Relaxed structures: Pnma Ca3AsN(100) on P4mm BaTiO3(110)

1 cell of Ca3AsN(100) on 3 of BaTiO3(110), with [001] along [1-11]; the film is strained by +4.2% and +2.7% in the plane and −1.6% along its normal. The learned potential PET-MAD placed the film on the substrate, for up to three pairs of terminations. DFT then relaxed up to 6 Å on each side of the interface, with the rest of the substrate held and the rest of the film rigid, and the same atoms of each slab alone.

The strained slab of Pnma Ca3AsN(100) alone (14 As, 42 Ca and 14 N atoms), relaxed in r2SCAN+rVV10:
70
Lattice="4.0379 5.6231 0 -8.0758 5.6231 0 0 0 35.84" pbc="T T F"
Ca -1.713 7.957 6.825
Ca 0.817 3.157 6.949
N -4.628 3.884 7.99
N -0.247 1.566 8.083
Ca -2.538 2.603 8.139
Ca -6.297 5.713 8.097
As -0.369 5.596 8.189
As -4.431 8.262 8.151
Ca 2.644 5.292 9.333
Ca -3.253 5.538 9.577
Ca -1.583 8.545 9.803
Ca 0.329 2.639 10.044
N 1.637 4.187 11.338
As -6.47 5.585 11.283
Ca -0.236 5.776 11.317
As -2.476 2.808 11.37
N -2.413 6.977 11.354
Ca -4.589 8.174 11.362
Ca 2.925 5.65 12.767
Ca -1.421 8.67 12.771
Ca 0.597 3.049 13.199
Ca -3.132 5.652 13.206
N -0.392 1.359 14.63
Ca -2.56 2.555 14.609
N -4.429 4.168 14.631
As -4.43 8.38 14.559
As -0.394 5.581 14.696
Ca -6.301 5.781 14.652
Ca 2.656 5.29 16.061
Ca -1.691 8.31 16.059
Ca 0.328 2.69 16.491
Ca -3.403 5.288 16.494
As -6.455 5.58 17.85
N 1.627 4.171 17.92
Ca -0.245 5.78 17.902
N -2.412 6.982 17.921
Ca -4.579 8.179 17.941
As -2.411 2.756 17.988
Ca 2.925 5.65 19.349
Ca -1.421 8.67 19.353
Ca 0.597 3.049 19.781
Ca -3.132 5.652 19.788
As -4.43 8.38 21.141
N -0.392 1.359 21.211
Ca -2.56 2.555 21.191
N -4.429 4.168 21.212
Ca -6.301 5.781 21.233
As -0.394 5.581 21.277
Ca 2.656 5.29 22.643
Ca -1.691 8.31 22.64
Ca 0.328 2.69 23.073
Ca -3.403 5.288 23.076
As -6.389 5.516 24.441
As -2.39 2.746 24.537
N 1.61 4.149 24.479
Ca -0.231 5.795 24.475
N -2.417 6.982 24.462
Ca -4.592 8.18 24.515
Ca 2.934 5.684 25.778
Ca -3.225 5.409 26.022
Ca -1.585 8.43 26.283
Ca 0.596 3.053 26.518
As -4.465 8.374 27.63
N -0.536 1.154 27.732
Ca -2.581 2.608 27.722
Ca -6.323 5.739 27.678
As -0.41 5.705 27.668
N -4.248 4.438 27.822
Ca 2.451 5.209 28.888
Ca -3.141 5.975 29.009

The interface (14 As, 21 Ba, 42 Ca, 14 N, 63 O and 21 Ti atoms), relaxed in r2SCAN+rVV10:
175
Lattice="4.0379 5.6231 0 -8.0758 5.6231 0 0 0 56" pbc="T T F"
O -6.103 7.019 6.587
O -2.065 7.019 6.587
O 1.973 7.019 6.587
Ba -4.04 5.618 7.608
Ba -0.002 5.618 7.608
Ba -4.04 11.241 7.608
O -4.111 2.929 7.77
O -0.074 2.929 7.77
O -4.111 8.552 7.77
Ti -1.979 2.592 7.851
Ti -6.017 8.215 7.851
Ti -1.979 8.215 7.851
O -6.12 4.353 9.094
O -2.082 4.353 9.094
O 1.956 4.353 9.094
O -2.053 1.456 9.258
O -6.091 7.079 9.258
O -2.053 7.079 9.258
Ba 0.016 2.79 10.607
Ti -5.972 5.542 10.564
Ti -1.935 5.542 10.564
Ti 2.103 5.542 10.564
O -4.129 5.612 10.561
O -0.091 5.612 10.561
O 3.947 5.612 10.561
Ba -4.022 8.413 10.607
Ba 0.016 8.413 10.607
O -2.063 4.217 11.989
O 1.974 4.217 11.989
O -6.101 7.029 11.989
O -2.063 7.029 11.989
O 1.974 7.029 11.989
O -2.063 9.841 11.989
Ti -1.951 2.812 13.395
O -0.085 2.812 13.395
Ba -8.063 5.623 13.395
Ba -4.025 5.623 13.395
Ba 0.013 5.623 13.395
Ti -5.989 8.435 13.395
O -4.123 8.435 13.395
Ti -1.951 8.435 13.395
O -0.085 8.435 13.395
O -2.063 4.217 14.801
O 1.974 4.217 14.801
O -6.101 7.029 14.801
O -2.063 7.029 14.801
O 1.974 7.029 14.801
O -2.063 9.841 14.801
Ba -4.025 2.812 16.207
Ba 0.013 2.812 16.207
Ti -5.989 5.623 16.207
O -4.123 5.623 16.207
Ti -1.951 5.623 16.207
O -0.085 5.623 16.207
Ti 2.087 5.623 16.207
O 3.953 5.623 16.207
Ba -4.025 8.435 16.207
O -2.063 4.217 17.613
O 1.974 4.217 17.613
O -6.101 7.029 17.613
O -2.063 7.029 17.613
O 1.974 7.029 17.613
O -2.063 9.841 17.613
Ti -1.951 2.812 19.018
O -0.085 2.812 19.018
Ba -8.063 5.623 19.018
Ba -4.025 5.623 19.018
Ba 0.013 5.623 19.018
Ti -5.989 8.435 19.018
O -4.123 8.435 19.018
Ti -1.951 8.435 19.018
O -0.085 8.435 19.018
O -6.093 7.039 20.413
O -2.082 1.47 20.468
O 1.954 4.228 20.49
O -6.066 4.263 20.479
O -2.05 4.262 20.456
O -2.068 7.117 20.535
Ba -4.028 2.815 21.803
Ba -0.051 2.803 21.778
Ti -1.95 5.514 21.8
Ti 2.016 5.558 21.835
Ti -5.894 5.668 21.782
O -0.1 5.753 21.826
O 3.862 5.625 21.911
O -4.051 5.714 21.85
Ba -3.973 8.477 21.896
O -6.26 7.111 23.057
O -1.916 4.354 23.25
O -6.041 4.418 23.3
O 1.769 4.39 23.317
O -2.152 1.532 23.415
O -1.556 7.394 24.121
Ti -6.205 8.225 24.461
O -4.457 8.609 24.538
Ti -1.922 2.821 24.658
Ti -1.35 9.077 24.739
Ba -4.062 11.078 24.704
O -0.082 3.023 24.83
Ba 0.12 5.666 24.928
O -3.601 3.804 25.153
O -6.236 7.021 25.798
Ba -3.63 6.784 25.947
O -2.098 1.829 26.225
O -2.304 9.355 26.182
Ca 0.183 1.775 27.315
Ca -3.202 3.687 27.432
Ca -2.409 9.796 28.454
N 3.606 5.54 28.646
Ca 1.376 6.506 28.736
As -0.502 4.149 28.755
N -0.39 8.175 28.826
As -4.604 6.535 28.961
Ca 2.563 3.656 29.836
Ca -1.792 6.655 29.912
Ca 0.419 0.994 30.528
Ca -3.632 3.783 30.596
N 1.611 2.662 31.9
Ca -0.289 4.218 31.858
N -2.425 5.458 31.966
Ca -4.564 6.711 31.983
As -2.441 9.692 31.972
As 1.655 6.882 32.061
Ca 2.905 4.127 33.326
Ca -1.442 7.148 33.33
Ca 0.577 1.527 33.758
Ca -3.152 4.129 33.765
As -4.45 6.857 35.117
N 3.625 5.459 35.188
Ca 1.457 6.655 35.167
N -0.411 8.269 35.189
Ca -2.284 9.881 35.21
As -0.414 4.058 35.254
Ca 2.636 3.768 36.62
Ca -1.712 6.788 36.617
Ca 0.307 1.167 37.05
Ca -3.424 3.765 37.052
As -2.437 9.68 38.408
N 1.607 2.648 38.478
Ca -0.265 4.257 38.46
N -2.432 5.459 38.48
Ca -4.6 6.656 38.499
As 1.607 6.857 38.546
Ca 2.905 4.127 39.907
Ca -1.442 7.148 39.912
Ca 0.577 1.527 40.339
Ca -3.152 4.129 40.347
Ca 1.457 6.655 41.749
As -4.45 6.857 41.699
As -0.414 4.058 41.836
N 3.625 5.459 41.77
N -0.411 8.269 41.771
Ca -2.284 9.881 41.792
Ca 2.636 3.768 43.202
Ca -1.712 6.788 43.199
Ca 0.307 1.167 43.632
Ca -3.424 3.765 43.634
As -2.413 9.713 44.907
Ca -0.293 4.216 45.032
Ca -4.599 6.658 45.037
As 1.601 6.85 44.998
N 1.608 2.633 45.051
N -2.443 5.454 45.053
Ca 2.938 4.232 46.307
Ca -1.348 7.214 46.307
Ca 0.754 1.653 47.134
Ca -3.102 4.338 47.134
Ca 1.592 6.849 48.054
Ca -2.25 9.932 48.138
As -0.202 4.35 48.221
N 3.623 5.405 48.209
As -4.287 7.082 48.151
N -0.471 8.257 48.208
Ca 2.578 3.903 49.448
Ca -1.546 6.772 49.447

The strained slab of Pnma Ca3AsN(100) alone (14 As, 42 Ca and 14 N atoms), relaxed in r2SCAN+rVV10:
70
Lattice="4.0379 5.6231 0 -8.0758 5.6231 0 0 0 35.84" pbc="T T F"
Ca 0.691 1.425 6.942
Ca -3.289 4.194 6.945
As -0.559 3.837 8.211
N 3.672 5.527 8.164
As -4.632 6.594 8.153
N -0.329 8.31 8.167
Ca 1.486 6.668 8.257
Ca -2.402 9.686 8.314
Ca 2.474 3.668 9.272
Ca -1.72 6.582 9.272
Ca 0.322 1.051 10.079
Ca -3.511 3.716 10.084
N 1.625 2.658 11.324
N -2.4 5.459 11.325
Ca -0.251 4.248 11.358
Ca -4.542 6.712 11.367
As -2.409 9.684 11.373
As 1.607 6.823 11.463
Ca 2.932 4.135 12.765
Ca -1.415 7.156 12.769
Ca 0.604 1.535 13.197
Ca -3.125 4.137 13.204
N 3.652 5.467 14.627
Ca 1.484 6.663 14.606
As -4.423 6.865 14.556
N -0.384 8.277 14.628
Ca -2.257 9.889 14.649
As -0.387 4.066 14.693
Ca 2.663 3.776 16.059
Ca -1.685 6.796 16.056
Ca 0.334 1.175 16.489
Ca -3.397 3.773 16.491
As -2.41 9.688 17.847
N 1.634 2.656 17.917
Ca -0.238 4.265 17.899
N -2.405 5.467 17.919
Ca -4.573 6.664 17.938
As 1.634 6.865 17.985
Ca 2.932 4.135 19.346
Ca -1.415 7.156 19.351
Ca 0.604 1.535 19.778
Ca -3.125 4.137 19.786
As -4.423 6.865 21.138
N 3.652 5.467 21.209
Ca 1.484 6.663 21.188
N -0.384 8.277 21.21
Ca -2.257 9.889 21.231
As -0.387 4.066 21.275
Ca 2.663 3.776 22.641
Ca -1.685 6.796 22.638
Ca 0.334 1.175 23.071
Ca -3.397 3.773 23.073
As -2.386 9.721 24.346
As 1.628 6.858 24.437
N 1.635 2.641 24.491
Ca -0.266 4.224 24.471
N -2.416 5.462 24.492
Ca -4.572 6.666 24.476
Ca 2.965 4.24 25.746
Ca -1.321 7.222 25.746
Ca 0.781 1.661 26.573
Ca -3.075 4.346 26.573
Ca 1.619 6.857 27.493
N 3.65 5.413 27.648
As -4.26 7.09 27.59
N -0.444 8.265 27.647
Ca -2.223 9.94 27.577
As -0.175 4.358 27.66
Ca 2.605 3.911 28.887
Ca -1.519 6.78 28.887
